Relaxed crystal structures

Cu4VO4 (C2/m), relaxed in r2SCAN+U:
{"group": "C2/m", "cell": {"a": 5.77, "b": 3.109, "c": 12.287, "beta": 99.02}, "sites": [["Cu", "4i", 0.2723, 0, 0.7735], ["Cu", "4i", 0.4599, 0, 0.3913], ["V", "2a", 0, 0, 0], ["O", "4i", 0.2249, 0, 0.6209], ["O", "4i", 0.3105, 0, 0.9238]]}

Cu4VO4 (I-4m2), relaxed in r2SCAN+U:
{"group": "I-4m2", "cell": {"a": 8.129, "c": 4.107}, "sites": [["Cu", "8g", 0.17, 0.17, 0], ["V", "2c", 0, 0.5, 0.25], ["O", "8i", 0.3159, 0, 0.9954]]}

Cu4VO4 (Immm), relaxed in r2SCAN+U:
{"group": "Immm", "cell": {"a": 2.989, "b": 8.083, "c": 8.722}, "sites": [["Cu", "8l", 0, 0.1666, 0.3495], ["V", "2a", 0, 0, 0], ["O", "4h", 0, 0.3293, 0.5], ["O", "4i", 0, 0, 0.2096]]}

Cu4VO4 (Pban), relaxed in r2SCAN+U:
{"group": "Pban", "origin": 1, "cell": {"a": 8.301, "b": 7.705, "c": 3.048}, "sites": [["V", "2a", 0, 0, 0], ["O", "4g", 0.2219, 0, 0], ["O", "4j", 0, 0.1758, 0.5], ["Cu", "8m", 0.3647, 0.1474, 0.2817]]}

Cu4VO4 (Cmcm), relaxed in r2SCAN+U:
{"group": "Cmcm", "cell": {"a": 2.983, "b": 11.955, "c": 11.795}, "sites": [["V", "4a", 0, 0, 0], ["O", "8f", 0, 0.881, 0.0965], ["O", "8f", 0, 0.5734, 0.0918], ["Cu", "4c", 0, 0.8854, 0.25], ["Cu", "4c", 0, 0.569, 0.25], ["Cu", "8f", 0, 0.7289, 0.0919]]}

Cu4VO4 (C2/m), relaxed in r2SCAN+U:
{"group": "C2/m", "cell": {"a": 12.055, "b": 11.182, "c": 2.953, "beta": 90.96}, "sites": [["Cu", "4g", 0, 0.133, 0], ["Cu", "4h", 0, 0.3248, 0.5], ["Cu", "4i", 0.1536, 0, 0.4995], ["Cu", "4i", 0.362, 0, 0.4911], ["V", "4e", 0.25, 0.25, 0], ["O", "8j", 0.1506, 0.1151, 0.993], ["O", "8j", 0.1562, 0.3319, 0.5077]]}

Cu4VO4 (P21/m), relaxed in r2SCAN+U:
{"group": "P2_1/m", "cell": {"a": 2.949, "b": 11.125, "c": 6.226, "beta": 102.79}, "sites": [["Cu", "2e", 0.3837, 0.25, 0.7705], ["Cu", "2e", 0.6044, 0.25, 0.182], ["Cu", "4f", 0.2582, 0.595, 0.5227], ["V", "2a", 0, 0, 0], ["O", "4f", 0.1093, 0.6316, 0.2258], ["O", "4f", 0.4056, 0.584, 0.8299]]}

Cu4VO4 (P-1), relaxed in r2SCAN+U:
{"group": "P-1", "cell": {"a": 2.961, "b": 6.39, "c": 6.214, "alpha": 57.45, "beta": 98.51, "gamma": 90.42}, "sites": [["V", "1a", 0, 0, 0], ["Cu", "1e", 0.5, 0.5, 0], ["Cu", "1f", 0.5, 0, 0.5], ["Cu", "2i", 0.2072, 0.3886, 0.4266], ["O", "2i", 0.9726, 0.3499, 0.9142], ["O", "2i", 0.5924, 0.9156, 0.2622]]}

Cu4VO4 (C2/c), relaxed in r2SCAN+U:
{"group": "C2/c", "cell": {"a": 2.999, "b": 11.9, "c": 23.122, "beta": 93.46}, "sites": [["Cu", "4e", 0, 0.106, 0.25], ["Cu", "4e", 0, 0.3178, 0.25], ["Cu", "8f", 0.0038, 0.1586, 0.4947], ["Cu", "8f", 0.0246, 0.0034, 0.5812], ["Cu", "8f", 0.0661, 0.4706, 0.1748], ["V", "8f", 0.036, 0.2665, 0.6287], ["O", "8f", 0.0222, 0.1525, 0.0859], ["O", "8f", 0.0215, 0.1556, 0.5733], ["O", "8f", 0.058, 0.314, 0.1707], ["O", "8f", 0.0899, 0.377, 0.6848]]}

Cu4VO4 (Immm), relaxed in HSE06:
{"group": "Immm", "cell": {"a": 3.058, "b": 8.01, "c": 8.762}, "sites": [["Cu", "8l", 0, 0.1666, 0.35], ["V", "2a", 0, 0, 0], ["O", "4h", 0, 0.3321, 0.5], ["O", "4i", 0, 0, 0.2063]]}

Cu4VO4 (P21/m), relaxed in HSE06:
{"group": "P2_1/m", "cell": {"a": 2.96, "b": 11.158, "c": 6.256, "beta": 102.86}, "sites": [["Cu", "2e", 0.3848, 0.25, 0.7671], ["Cu", "2e", 0.5993, 0.25, 0.1773], ["Cu", "4f", 0.2595, 0.5961, 0.5255], ["V", "2a", 0, 0, 0], ["O", "4f", 0.1102, 0.633, 0.2284], ["O", "4f", 0.4088, 0.5839, 0.832]]}

Cu4VO4 (P21/c), relaxed in r2SCAN+U:
{"group": "P2_1/c", "cell": {"a": 6.755, "b": 11.22, "c": 5.45, "beta": 90.55}, "sites": [["Cu", "4e", 0.0037, 0.1187, 0.0993], ["Cu", "4e", 0.0219, 0.6198, 0.9017], ["Cu", "4e", 0.2824, 0.2296, 0.3735], ["Cu", "4e", 0.298, 0.7331, 0.6289], ["V", "4e", 0.4091, 0.0102, 0.7432], ["O", "4e", 0.1779, 0.1163, 0.8387], ["O", "4e", 0.1968, 0.6124, 0.1659], ["O", "4e", 0.4098, 0.0888, 0.4384], ["O", "4e", 0.4154, 0.5882, 0.572]]}
